Relaxed point defects in Sr2Al6O11 (Pnnm)

Each is one defect in a periodic cell, named by the atoms that it adds and removes. Nearby atoms may have rearranged, and its site needn't be the most stable one. Unless it was free, the lattice is the bulk crystal's, which may come from another functional.

One interstitial Mg atom (Al48MgO88Sr16), loosely relaxed in r2SCAN:
153
Lattice="-4.8827 0 8.404 4.8827 0 8.404 0 21.9361 0" pbc="T T T"
O -0.759 1.032 1.374
O 0.723 20.86 1.367
Al -0.574 15.687 1.739
Al 0.612 6.195 1.78
O -0.144 4.673 2.194
O 0.123 17.229 2.217
O -0.007 7.633 2.52
Al 0.089 9.373 2.661
Al -0.015 12.631 2.712
O 0.055 14.367 2.667
O 1.57 1.062 2.845
Al -0.014 21.916 2.797
O -1.598 20.869 2.872
Sr 0.509 3.009 4.13
Sr -2.182 7.667 4.104
O -0.85 0.95 4.195
O -2.016 4.046 4.163
O -0.785 9.773 4.185
Al -2.415 11.002 4.213
O 0.871 12.218 4.215
Sr 2.281 14.379 4.207
O 2.133 17.465 4.213
Sr -0.581 18.89 4.202
O 0.828 20.94 4.189
Al 2.428 21.934 4.197
O 1.543 1.038 5.518
O -1.59 20.867 5.535
O -3.143 9.917 5.591
O 1.735 9.934 5.594
O -1.687 12.066 5.577
O 3.193 12.082 5.576
Al -0.025 21.927 5.6
Al 0.063 9.373 5.716
Al -0.024 12.637 5.711
O -0.021 14.377 5.696
Al -1.752 4.646 5.795
O -0.103 7.642 5.838
Al 2.9 4.623 5.92
O -2.728 6.109 5.895
Al 1.842 17.244 5.936
Al -3.036 17.255 5.946
O 0.005 4.704 5.977
O 0.102 17.221 6.196
O 2.233 6.193 6.306
O -2.335 15.721 6.449
O 2.552 15.709 6.423
Al -0.592 15.68 6.689
Al 0.493 6.258 6.776
Al 2.441 1.569 6.893
Al -2.426 1.673 6.916
O -2.487 3.446 6.911
O -2.448 18.573 6.908
O 2.432 18.559 6.898
Al -2.497 20.311 6.907
Al 2.375 20.295 6.904
O -0.763 1.08 7.035
O 2.42 3.309 6.964
Al -2.409 11.033 7.016
Al 2.472 11.053 7.02
O 0.707 20.862 7.03
O -0.81 10.024 7.074
O 4.046 10.032 7.091
O -3.976 12.085 7.087
O 0.904 12.114 7.085
Sr 3.027 7.989 8.315
O 1.583 1.143 8.41
O -3.331 1.268 8.406
Sr 4.713 3.302 8.378
Sr 0.3 3.368 8.416
Mg -2.351 4.971 8.399
O -4.164 6.092 8.381
Sr -1.633 8.081 8.37
O -3.232 10.034 8.413
O 1.646 10.067 8.409
Al -4.851 11.037 8.42
Al 0.047 11.061 8.419
O -1.574 12.019 8.428
O 3.314 12.044 8.427
Sr -3.015 14.055 8.44
Sr 1.899 14.07 8.436
O -0.293 15.465 8.413
O 4.566 15.481 8.411
Sr -0.203 18.544 8.414
Sr 4.678 18.546 8.407
O -1.613 20.73 8.409
O 3.267 20.7 8.408
Al -0.031 21.928 8.407
Al 4.864 21.918 8.407
O 0.751 6.863 8.464
O 4.044 9.98 9.731
O -0.754 1.074 9.777
O 2.473 3.317 9.83
O -2.385 3.443 9.85
O -0.806 9.981 9.759
Al -2.402 11.016 9.823
Al 2.477 11.03 9.816
O -3.978 12.059 9.757
O 0.904 12.092 9.753
O 0.71 20.857 9.784
Al 2.454 1.573 9.919
Al -2.415 1.667 9.887
O -2.411 18.576 9.947
O 2.452 18.556 9.938
Al -2.491 20.312 9.915
Al 2.378 20.292 9.912
Al 0.647 6.311 10.147
Al -0.577 15.681 10.141
O -2.316 15.722 10.396
O 2.573 15.71 10.426
O 2.364 6.165 10.55
O -2.576 6.129 10.638
O 0.12 17.219 10.631
O -0.009 4.748 10.733
Al 3.006 4.583 10.909
Al 1.856 17.244 10.901
Al -3.022 17.255 10.889
Al -1.74 4.632 11.008
O 0.026 7.627 11.139
Al 0.078 9.373 11.132
Al -0.016 12.633 11.124
O 0.014 14.371 11.11
Al -0.02 0 11.213
O -3.129 9.925 11.245
O 1.741 9.949 11.243
O 1.546 1.051 11.293
O -1.678 12.061 11.258
O 3.202 12.077 11.256
O -1.586 20.883 11.281
O -0.848 0.967 12.622
O -2.08 4.149 12.636
O -0.802 9.762 12.647
Al -2.416 10.998 12.624
O 0.869 12.216 12.625
Sr 2.274 14.379 12.637
O 2.139 17.47 12.626
Sr -0.591 18.892 12.601
O 0.823 20.943 12.619
Al 2.425 21.928 12.615
Sr 0.532 3.036 12.719
Sr -2.227 7.629 12.669
O -1.598 20.868 13.943
O 1.565 1.052 13.962
Al -0.016 21.918 14.014
Al -0.021 12.631 14.125
O 0.017 14.371 14.134
Al 0.067 9.375 14.173
O -0.166 7.658 14.416
O -0.25 4.689 14.617
O 0.105 17.227 14.597
Al 0.56 6.189 14.982
Al -0.589 15.686 15.086
O -0.766 1.04 15.44
O 0.718 20.867 15.445

One interstitial Mg atom (Al48MgO88Sr16, charge +1, atomic moments summing to 0.4 μB), loosely relaxed in r2SCAN:
153
Lattice="-4.8827 0 8.404 4.8827 0 8.404 0 21.9361 0" pbc="T T T"
O -0.768 1.051 1.372
O 0.721 20.881 1.375
Al -0.573 15.684 1.738
Al 0.586 6.192 1.798
O 0.124 17.226 2.219
O -0.136 4.671 2.257
O 0.012 7.617 2.576
Al 0.087 9.366 2.668
Al -0.013 12.622 2.707
O 0.049 14.356 2.665
Al -0.021 21.932 2.8
O 1.559 1.092 2.855
O -1.604 20.891 2.875
Al 2.421 0.007 4.2
O -0.86 0.981 4.198
Sr 0.52 2.999 4.171
O -2.083 4.204 4.193
Sr -2.199 7.665 4.167
O -0.791 9.755 4.186
Al -2.416 10.999 4.206
O 0.875 12.203 4.21
Sr 2.274 14.394 4.203
O 2.138 17.473 4.209
Sr -0.584 18.892 4.207
O 0.817 20.965 4.194
O 1.536 1.067 5.518
O -1.596 20.896 5.541
Al -0.029 0.005 5.605
O -3.132 9.899 5.58
O 1.749 9.915 5.582
O -1.68 12.047 5.575
O 3.203 12.06 5.575
Al 0.077 9.379 5.705
Al -0.019 12.629 5.708
O -0.008 14.365 5.705
Al -1.776 4.654 5.837
O -0.04 7.635 5.789
Al 2.979 4.628 5.902
Al 1.849 17.247 5.933
Al -3.028 17.257 5.945
O -0.048 4.745 6.12
O -2.6 6.158 6.232
O 0.11 17.218 6.198
O 2.332 6.208 6.294
O -2.327 15.721 6.445
O 2.561 15.71 6.418
Al 0.617 6.29 6.687
Al -0.584 15.677 6.688
Al 2.44 1.581 6.892
Al -2.429 1.678 6.931
O 2.45 3.336 6.944
O -2.437 18.585 6.895
O 2.434 18.569 6.892
Al -2.499 20.32 6.909
Al 2.372 20.303 6.906
O -0.762 1.107 7.041
O -2.454 3.465 6.968
Al -2.408 11.015 7.008
Al 2.476 11.028 7.011
O 0.709 20.889 7.033
O -0.814 9.981 7.071
O 4.044 9.978 7.089
O -3.981 12.05 7.077
O 0.903 12.076 7.078
Al -0.036 0.004 8.411
O 1.574 1.188 8.41
O -3.341 1.285 8.411
Sr 4.681 3.256 8.399
Sr 0.291 3.388 8.413
Mg -2.498 4.941 8.428
O -4.277 6.075 8.404
O 0.609 6.672 8.418
Sr 3.027 8.001 8.353
Sr -1.674 8.062 8.36
O -3.233 10.002 8.406
O 1.641 10.027 8.405
Al -4.849 11.01 8.412
Al 0.043 11.036 8.412
O -1.577 11.99 8.418
O 3.311 12.003 8.419
Sr -3.015 14.053 8.426
Sr 1.9 14.063 8.427
O -0.289 15.451 8.412
O 4.569 15.47 8.411
Sr -0.211 18.538 8.412
Sr 4.668 18.534 8.41
O -1.615 20.747 8.411
O 3.264 20.713 8.411
Al 4.85 21.912 8.411
O -0.815 9.946 9.742
O 4.043 9.938 9.723
O 0.901 12.059 9.749
O -0.756 1.096 9.782
O -2.401 3.448 9.841
Al -2.404 10.999 9.815
Al 2.478 11.01 9.813
O -3.984 12.031 9.751
O 0.712 20.882 9.786
Al 2.444 1.58 9.926
Al -2.422 1.666 9.89
O 2.467 3.334 9.863
O -2.421 18.583 9.941
O 2.449 18.567 9.941
Al -2.496 20.318 9.915
Al 2.375 20.301 9.917
Al 0.651 6.297 10.147
Al -0.576 15.677 10.138
O -2.316 15.72 10.392
O 2.572 15.709 10.42
O -2.558 6.127 10.497
O 2.376 6.202 10.503
O 0.12 17.217 10.626
O -0.025 4.749 10.701
Al 3.006 4.619 10.911
Al 1.857 17.246 10.898
Al -3.019 17.256 10.886
Al -1.751 4.639 10.979
O 0.025 7.619 11.102
Al 0.083 9.37 11.116
Al -0.014 12.625 11.116
O 0.014 14.36 11.102
Al -0.027 0.004 11.215
O -3.126 9.904 11.243
O 1.75 9.92 11.241
O -1.674 12.04 11.245
O 3.208 12.052 11.245
O 1.538 1.069 11.3
O -1.596 20.899 11.282
Al 2.421 0.006 12.621
O -0.859 0.983 12.623
O -2.104 4.223 12.616
Sr -2.21 7.659 12.611
O -0.795 9.751 12.631
Al -2.415 10.999 12.616
O 0.875 12.202 12.618
Sr 2.272 14.395 12.634
O 2.139 17.474 12.623
Sr -0.586 18.892 12.609
O 0.817 20.966 12.626
Sr 0.533 3 12.66
O -1.605 20.891 13.947
O 1.559 1.09 13.965
Al -0.022 21.933 14.02
Al -0.016 12.626 14.118
O 0.029 14.361 14.141
Al 0.075 9.372 14.153
O -0.084 7.636 14.329
O -0.167 4.682 14.555
O 0.113 17.227 14.602
Al 0.567 6.197 15.01
Al -0.581 15.683 15.086
O -0.77 1.056 15.449
O 0.719 20.886 15.446

One interstitial Zn atom (Al48O88Sr16Zn, charge +2), loosely relaxed in r2SCAN:
153
Lattice="-4.8827 0 8.404 4.8827 0 8.404 0 21.9361 0" pbc="T T T"
O -0.739 1.07 1.368
O 0.715 20.851 1.37
Al 0.573 6.3 1.729
Al -0.581 15.656 1.709
O -0.173 4.784 2.109
O 0.124 17.19 2.184
O 0.097 7.63 2.74
Al -0.011 12.631 2.734
O -0.052 14.356 2.744
Al 0.061 9.377 2.778
Al -0.013 21.914 2.801
O 1.559 1.029 2.875
O -1.589 20.881 2.87
O -0.848 0.98 4.201
Sr 0.595 2.973 4.201
O -2.183 4.567 4.212
O -0.844 9.733 4.245
Al -2.42 10.983 4.193
O 0.894 12.194 4.218
Sr 2.265 14.466 4.231
O 2.145 17.385 4.209
Sr -0.606 18.889 4.199
O 0.819 20.931 4.204
Al 2.428 21.915 4.2
Sr -2.223 7.529 4.274
O 1.561 1.041 5.526
O -1.667 12.058 5.55
O -1.589 20.877 5.533
O 1.735 9.86 5.583
O -3.165 9.956 5.582
O 3.251 11.935 5.606
Al -0.013 21.918 5.602
Al 0.052 9.345 5.739
Al -0.005 12.632 5.706
O 0.06 14.357 5.748
Al 2.994 4.694 5.92
O -0.103 7.611 5.885
Al -3.027 17.233 5.927
Al 1.861 17.246 5.946
Al -1.911 4.66 5.951
O -0.167 4.672 6.171
O 0.123 17.218 6.207
O 2.274 6.251 6.371
O -2.314 15.688 6.409
O -2.571 6.203 6.535
O 2.557 15.712 6.471
Al 0.537 6.182 6.637
Al -0.571 15.682 6.677
O 2.392 3.359 6.841
Al -2.417 1.588 6.895
Al 2.47 1.61 6.89
O -2.53 3.33 6.855
O -2.419 18.558 6.859
O 2.469 18.576 6.869
Al -2.497 20.295 6.896
Al 2.388 20.31 6.898
O -0.739 1.07 7.034
Al -2.391 11.042 6.962
Al 2.442 10.957 6.999
O 0.72 20.865 7.034
O 4.113 9.847 7.11
O -0.85 9.962 7.085
O 0.894 12.019 7.067
O -3.983 12.088 7.059
O -3.295 1.182 8.402
O 1.593 1.218 8.402
Sr -4.725 3.263 8.403
Sr 0.164 3.299 8.402
O 0.374 6.388 8.402
O -4.681 6.822 8.402
Sr 2.516 7.76 8.403
Sr -1.57 7.916 8.403
Zn -4.582 8.713 8.401
O -3.242 10.027 8.403
O 1.615 9.976 8.402
Al 0.01 11.024 8.403
Al -4.857 11.224 8.403
O 3.27 11.935 8.402
O -1.607 11.983 8.402
Sr -2.906 14.133 8.402
Sr 1.863 14.079 8.402
O 4.608 15.337 8.402
O -0.337 15.404 8.403
Sr -0.199 18.572 8.402
Sr 4.678 18.567 8.402
O -1.615 20.714 8.402
O 3.27 20.729 8.402
Al -0.017 21.921 8.402
Al 4.865 21.909 8.402
O 4.113 9.847 9.694
O -0.851 9.962 9.72
O 0.894 12.019 9.738
O -3.984 12.089 9.745
O -0.739 1.07 9.771
Al -2.391 11.042 9.843
Al 2.442 10.957 9.805
O 0.719 20.865 9.77
Al -2.417 1.588 9.91
Al 2.47 1.61 9.915
O -2.42 18.558 9.945
O 2.468 18.575 9.936
Al -2.497 20.295 9.908
Al 2.388 20.31 9.907
O -2.532 3.33 9.951
O 2.392 3.359 9.965
Al -0.572 15.683 10.128
Al 0.536 6.182 10.167
O -2.571 6.204 10.269
O 2.556 15.711 10.333
O 2.272 6.25 10.435
O -2.315 15.688 10.397
O -0.168 4.672 10.634
O 0.123 17.219 10.598
Al -1.912 4.66 10.854
Al 2.994 4.694 10.884
O -0.105 7.61 10.919
Al -3.027 17.233 10.878
Al 1.861 17.246 10.858
Al 0.052 9.345 11.065
Al -0.005 12.633 11.099
O 0.059 14.358 11.058
O 1.735 9.86 11.222
O -3.165 9.956 11.223
O 3.25 11.935 11.2
Al -0.013 21.918 11.202
O 1.561 1.041 11.279
O -1.668 12.058 11.256
O -1.589 20.877 11.271
Sr -2.225 7.53 12.531
O -0.848 0.98 12.603
Sr 0.595 2.972 12.603
O -2.183 4.568 12.592
O -0.844 9.733 12.56
Al -2.42 10.983 12.612
O 0.894 12.194 12.587
Sr 2.266 14.467 12.575
O 2.144 17.386 12.595
Sr -0.605 18.889 12.605
O 0.819 20.931 12.6
Al 2.429 21.915 12.605
O 1.559 1.029 13.93
O -1.589 20.881 13.934
Al 0.062 9.377 14.026
Al -0.013 21.914 14.004
O 0.098 7.629 14.063
Al -0.011 12.632 14.071
O -0.051 14.356 14.061
O 0.125 17.19 14.621
O -0.173 4.784 14.695
Al 0.573 6.3 15.076
Al -0.581 15.656 15.095
O -0.739 1.07 15.437
O 0.715 20.851 15.434

One interstitial Zn atom (Al48O88Sr16Zn), loosely relaxed in r2SCAN:
153
Lattice="-4.8827 0 8.404 4.8827 0 8.404 0 21.9361 0" pbc="T T T"
O -0.735 1.016 1.372
O 0.727 20.826 1.362
Al 0.595 6.322 1.744
Al -0.592 15.674 1.725
O -0.151 4.768 2.056
O 0.108 17.211 2.217
O -0.108 7.652 2.615
Al 0.036 9.383 2.684
Al -0.048 12.628 2.701
O 0.004 14.365 2.692
Al -0.004 21.877 2.804
O 1.568 0.968 2.864
O -1.584 20.842 2.869
Sr 0.584 3.006 4.085
O -2.036 4.289 4.091
Sr -2.256 7.646 4.087
O -0.836 0.942 4.194
O -0.844 9.791 4.197
Al 2.437 11.001 4.202
O 0.841 12.21 4.201
Sr 2.25 14.373 4.205
O 2.131 17.442 4.203
Sr -0.584 18.866 4.213
O 0.831 20.9 4.211
Al 2.437 21.891 4.201
O 1.568 1.032 5.519
O -1.575 20.847 5.534
O -3.178 9.932 5.577
O 1.704 9.938 5.574
O -1.712 12.066 5.572
O 3.166 12.074 5.568
Al -0.006 21.911 5.6
O 0.003 7.633 5.717
Al 0.036 9.373 5.702
Al -0.044 12.623 5.703
O 0.012 14.359 5.723
Al -1.832 4.666 5.783
Al -3.035 17.233 5.926
Al 1.846 17.231 5.929
Al 3.017 4.665 6.004
O -2.627 6.221 6.08
O -0.107 4.744 6.157
O 0.107 17.205 6.185
O 2.301 6.209 6.421
O -2.334 15.696 6.415
O 2.551 15.698 6.423
O -2.551 3.322 6.662
Al 0.566 6.298 6.681
Al -0.596 15.671 6.677
Al -2.408 1.599 6.878
Al 2.48 1.571 6.891
O -2.423 18.544 6.88
O 2.438 18.544 6.891
Al -2.485 20.281 6.901
Al 2.387 20.279 6.902
O -0.738 1.054 7.032
O 2.472 3.315 6.957
Al -2.446 11.017 7.001
Al 2.439 11.012 7.004
O 0.725 20.85 7.033
O -0.867 9.955 7.071
O 4.015 9.979 7.077
O -4.017 12.071 7.072
O 0.862 12.057 7.073
O -3.282 1.235 8.403
O 1.602 1.157 8.403
Sr -4.876 3.266 8.404
Sr 0.367 3.361 8.403
Zn -2.183 4.985 8.403
O 0.38 6.631 8.403
O -4.37 6.687 8.404
Sr -1.841 8.049 8.405
Sr 3.045 7.964 8.405
O -3.277 10.039 8.404
O 1.61 10.022 8.404
Al 0.004 11.01 8.404
Al 4.878 11.026 8.404
O -1.603 11.996 8.404
O 3.27 12.01 8.404
Sr -3.016 14.045 8.403
Sr 1.855 14.042 8.403
O -0.317 15.46 8.403
O 4.58 15.464 8.404
Sr -0.19 18.531 8.403
Sr 4.685 18.53 8.404
O -1.603 20.704 8.403
O 3.278 20.688 8.403
Al -0.011 21.916 8.403
Al 4.874 21.889 8.403
O -0.867 9.956 9.737
O 4.015 9.979 9.73
O -4.017 12.071 9.736
O 0.862 12.058 9.735
O -0.738 1.054 9.774
O 2.472 3.315 9.848
Al -2.446 11.017 9.807
Al 2.439 11.012 9.804
O 0.725 20.85 9.773
Al -2.408 1.598 9.929
Al 2.48 1.571 9.916
O -2.424 18.544 9.925
O 2.439 18.544 9.916
Al -2.485 20.281 9.906
Al 2.387 20.279 9.905
O -2.552 3.321 10.146
Al 0.565 6.297 10.126
Al -0.596 15.672 10.13
O 2.3 6.208 10.386
O -2.334 15.696 10.392
O 2.55 15.698 10.384
O -0.106 4.743 10.65
O 0.107 17.206 10.621
O -2.628 6.221 10.728
Al 3.017 4.664 10.802
Al -3.035 17.233 10.88
Al 1.846 17.23 10.877
Al -1.831 4.666 11.023
O 0.002 7.633 11.089
Al 0.035 9.373 11.106
Al -0.044 12.623 11.104
O 0.011 14.359 11.084
O -3.178 9.932 11.231
O 1.704 9.938 11.233
O -1.712 12.066 11.236
O 3.166 12.074 11.239
Al -0.005 21.911 11.206
O 1.568 1.032 11.287
O -1.574 20.846 11.273
O -0.836 0.941 12.612
O -0.844 9.791 12.61
Al 2.437 11.001 12.606
O 0.841 12.21 12.607
Sr 2.25 14.373 12.602
O 2.13 17.442 12.603
Sr -0.583 18.865 12.594
O 0.831 20.9 12.595
Al 2.437 21.892 12.606
Sr 0.582 3.006 12.719
O -2.034 4.289 12.716
Sr -2.257 7.646 12.72
O 1.567 0.97 13.942
O -1.584 20.841 13.938
Al -0.004 21.877 14.003
Al 0.036 9.384 14.123
Al -0.048 12.628 14.106
O 0.005 14.365 14.116
O -0.107 7.652 14.191
O 0.109 17.212 14.591
O -0.152 4.768 14.751
Al 0.596 6.322 15.063
Al -0.592 15.674 15.082
O -0.735 1.016 15.434
O 0.727 20.826 15.444

One interstitial Zn atom (Al48O88Sr16Zn, charge -2), loosely relaxed in r2SCAN:
153
Lattice="-4.8827 0 8.404 4.8827 0 8.404 0 21.9361 0" pbc="T T T"
O -0.729 0.959 1.376
O 0.724 20.727 1.361
Al 0.64 6.335 1.645
Al -0.574 15.651 1.719
O -0.149 4.811 1.993
O 0.139 17.181 2.203
O -0.138 7.606 2.61
Al 0.015 9.328 2.685
Al -0.051 12.606 2.698
O 0.015 14.347 2.696
Al 0.059 21.861 2.785
O -1.544 20.812 2.881
O -2.121 4.81 4.039
Sr -2.3 7.523 4.02
Sr 0.693 2.993 4.142
O -0.773 0.91 4.179
O -0.87 9.764 4.193
Al 2.431 10.964 4.198
O 0.835 12.2 4.199
Sr 2.251 14.353 4.201
O 2.156 17.395 4.199
Sr -0.557 18.864 4.186
O 0.881 20.862 4.205
Al -2.393 21.874 4.245
O 1.616 0.992 5.488
O -1.505 20.768 5.518
O -3.222 0.869 5.64
O 0.123 7.609 5.645
O -3.211 9.926 5.574
O 1.681 9.952 5.578
O -1.716 12.042 5.572
O 3.158 12.074 5.561
Al 0.035 21.878 5.596
Al 0.024 9.334 5.688
Al -0.049 12.597 5.703
O 0.012 14.336 5.72
Al -1.881 4.809 5.789
Al -3.005 17.22 5.936
Al 1.871 17.209 5.926
O -2.632 3.28 6.134
Al 3.033 4.761 6.063
O -0.152 4.762 6.179
O -2.57 6.408 6.193
O 0.134 17.18 6.194
O -2.315 15.675 6.427
O 2.568 15.671 6.425
O 2.263 6.2 6.687
Al 0.512 6.302 6.724
Al -0.577 15.652 6.682
O 2.506 3.282 6.838
Al 2.509 1.533 6.866
O -2.395 18.53 6.884
O 2.482 18.517 6.874
Al -2.458 20.29 6.891
Al 2.434 20.258 6.895
O -0.684 0.977 6.993
Al -2.322 1.746 6.994
Al -2.455 10.969 6.998
Al 2.427 10.997 6.997
O 0.776 20.817 7.044
O -0.879 9.909 7.062
O 4.01 9.985 7.062
O 0.85 12.043 7.079
O -4.016 12.064 7.074
O -3.355 1.11 8.403
O 1.652 1.169 8.403
Sr 4.804 3.242 8.406
Sr 0.437 3.405 8.402
Zn -2.283 4.119 8.398
O 0.138 6.643 8.401
O -4.448 6.948 8.403
Sr -1.991 7.877 8.401
Sr 3.036 7.946 8.401
O -3.293 10.029 8.402
O 1.607 10.019 8.402
Al -0.012 10.956 8.402
Al 4.872 11.007 8.402
O -1.607 11.954 8.402
O 3.263 11.999 8.402
Sr -2.998 14.009 8.403
Sr 1.862 14.017 8.403
O -0.299 15.409 8.403
O 4.591 15.4 8.403
Sr -0.159 18.567 8.404
Sr 4.76 18.557 8.404
O 3.307 20.647 8.404
O -1.573 20.675 8.404
Al -4.839 21.863 8.404
Al 0.013 21.92 8.404
O -0.879 9.909 9.742
O 4.01 9.984 9.742
O 0.85 12.043 9.726
O -4.016 12.064 9.73
O -0.685 0.978 9.815
Al -2.323 1.747 9.812
Al -2.455 10.969 9.807
Al 2.427 10.996 9.807
O 0.776 20.819 9.764
Al 2.509 1.534 9.941
O -2.396 18.53 9.923
O 2.481 18.517 9.934
Al -2.458 20.29 9.916
Al 2.434 20.259 9.912
O 2.509 3.283 9.963
O 2.261 6.202 10.116
Al 0.51 6.302 10.078
Al -0.578 15.652 10.124
O -2.316 15.675 10.379
O 2.568 15.671 10.382
O -0.153 4.76 10.621
O -2.57 6.405 10.607
O 0.134 17.18 10.613
O -2.64 3.28 10.671
Al 3.032 4.762 10.741
Al -3.005 17.22 10.871
Al 1.87 17.209 10.881
Al -1.881 4.806 11.014
Al 0.023 9.333 11.115
Al -0.049 12.596 11.102
O 0.011 14.336 11.086
O -3.221 0.867 11.167
O 0.119 7.608 11.158
O -3.211 9.927 11.23
O 1.681 9.951 11.226
O -1.716 12.042 11.233
O 3.158 12.073 11.244
Al 0.035 21.88 11.211
O 1.616 0.994 11.319
O -1.504 20.767 11.29
O -0.774 0.91 12.629
O -0.87 9.764 12.611
Al 2.431 10.964 12.606
O 0.835 12.2 12.606
Sr 2.252 14.353 12.605
O 2.155 17.396 12.608
Sr -0.556 18.864 12.622
O 0.881 20.864 12.602
Al -2.393 21.873 12.562
Sr 0.694 2.993 12.669
O -2.118 4.81 12.764
Sr -2.299 7.521 12.78
O -1.543 20.812 13.927
Al 0.059 21.862 14.022
Al 0.015 9.327 14.12
Al -0.05 12.607 14.107
O 0.017 14.347 14.11
O -0.14 7.605 14.196
O 0.14 17.181 14.605
O -0.148 4.808 14.813
Al -0.573 15.651 15.087
Al 0.641 6.333 15.16
O -0.729 0.959 15.432
O 0.725 20.727 15.446

One interstitial Zn atom (Al48O88Sr16Zn, charge -1, atomic moments summing to 0.4 μB), loosely relaxed in r2SCAN:
153
Lattice="-4.8827 0 8.404 4.8827 0 8.404 0 21.9361 0" pbc="T T T"
O 0.732 20.794 1.348
O -0.733 0.975 1.372
Al 0.654 6.306 1.644
Al -0.581 15.647 1.724
O -0.134 4.791 2.068
O 0.118 17.19 2.207
O -0.038 7.583 2.658
Al 0.046 9.316 2.689
Al -0.041 12.594 2.699
O 0.011 14.337 2.691
O 1.587 0.879 2.839
Al 0.009 21.852 2.802
O -1.568 20.804 2.871
Sr 0.698 3.033 4.082
O -2.125 4.719 4.079
Sr -2.266 7.529 4.099
O -0.821 0.916 4.187
O -0.85 9.75 4.191
Al -2.436 10.955 4.201
O 0.847 12.19 4.2
Sr 2.264 14.327 4.206
O 2.132 17.43 4.203
Sr -0.571 18.842 4.214
O 0.841 20.863 4.22
Al -2.431 21.857 4.208
O 1.588 1.003 5.508
O -1.547 20.802 5.527
O -3.182 9.916 5.578
O 1.702 9.929 5.579
O -1.705 12.036 5.569
O 3.171 12.054 5.565
Al 0.005 21.9 5.598
O 0.072 7.608 5.679
Al 0.041 9.339 5.692
Al -0.038 12.589 5.704
O 0.017 14.33 5.725
Al -1.796 4.744 5.805
Al -3.025 17.215 5.926
Al 1.854 17.209 5.928
Al 3.036 4.758 6.027
O -0.057 4.742 6.104
O 0.115 17.182 6.192
O -2.57 3.256 6.274
O -2.514 6.303 6.292
O -2.325 15.677 6.413
O 2.562 15.678 6.421
O 2.302 6.235 6.615
Al 0.548 6.295 6.703
Al -0.587 15.644 6.677
Al -2.384 1.632 6.849
Al 2.495 1.559 6.873
O 2.521 3.305 6.859
O -2.42 18.531 6.881
O 2.434 18.526 6.891
Al -2.473 20.275 6.899
Al 2.395 20.264 6.9
O -0.73 1.031 7.021
Al -2.439 10.975 7
Al 2.446 10.981 7
O 0.742 20.848 7.041
O -0.861 9.917 7.066
O 4.028 9.954 7.062
O 0.869 12.035 7.076
O -4.007 12.052 7.073
O 1.624 1.186 8.403
O -3.252 1.322 8.402
Sr 4.772 3.276 8.402
Sr 0.479 3.487 8.403
Zn -2.386 4.53 8.403
O 0.188 6.557 8.403
O -4.448 6.941 8.403
Sr -1.937 7.948 8.403
Sr 3.043 7.956 8.403
O -3.272 10.024 8.403
O 1.618 10.005 8.403
Al -4.877 10.989 8.403
Al 0.005 10.964 8.403
O -1.591 11.963 8.403
O 3.281 11.979 8.403
Sr -3.007 13.993 8.402
Sr 1.86 13.994 8.402
O -0.313 15.426 8.403
O 4.587 15.428 8.403
Sr -0.178 18.53 8.403
Sr 4.708 18.524 8.402
O -1.594 20.692 8.403
O 3.285 20.661 8.402
Al -0.001 21.933 8.403
Al 4.876 21.872 8.402
O -0.861 9.917 9.74
O 4.029 9.954 9.744
O 0.869 12.035 9.73
O -4.007 12.052 9.733
O -0.73 1.032 9.784
Al -2.439 10.976 9.806
Al 2.446 10.981 9.806
O 0.742 20.848 9.764
Al 2.495 1.559 9.932
O 2.521 3.305 9.948
O -2.421 18.531 9.923
O 2.434 18.526 9.913
Al -2.474 20.275 9.907
Al 2.395 20.264 9.904
Al -2.384 1.632 9.955
Al 0.548 6.294 10.104
Al -0.588 15.645 10.129
O 2.303 6.235 10.191
O -2.326 15.677 10.392
O 2.561 15.678 10.384
O -2.571 3.255 10.53
O -2.513 6.302 10.513
O 0.115 17.183 10.613
O -0.056 4.742 10.704
Al 3.037 4.758 10.778
Al -3.026 17.215 10.879
Al 1.853 17.209 10.877
Al -1.796 4.743 11.001
O 0.072 7.608 11.128
Al 0.041 9.339 11.114
Al -0.038 12.589 11.102
O 0.015 14.33 11.081
O -3.181 9.916 11.228
O 1.702 9.929 11.227
O -1.704 12.036 11.237
O 3.17 12.054 11.241
Al 0.005 21.9 11.207
O 1.587 1.003 11.297
O -1.547 20.801 11.278
O -0.821 0.917 12.618
O -0.85 9.75 12.615
Al -2.436 10.955 12.605
O 0.847 12.189 12.605
Sr 2.263 14.326 12.6
O 2.133 17.43 12.602
Sr -0.572 18.841 12.591
O 0.841 20.863 12.585
Al -2.431 21.857 12.597
Sr 0.698 3.033 12.723
O -2.129 4.719 12.727
Sr -2.266 7.529 12.707
O -1.568 20.804 13.933
O 1.587 0.88 13.965
Al 0.009 21.852 14.002
O -0.038 7.583 14.148
Al 0.045 9.316 14.117
Al -0.04 12.594 14.106
O 0.012 14.337 14.115
O 0.119 17.19 14.598
O -0.135 4.792 14.737
Al -0.581 15.647 15.082
Al 0.654 6.306 15.162
O -0.733 0.975 15.433
O 0.732 20.794 15.457
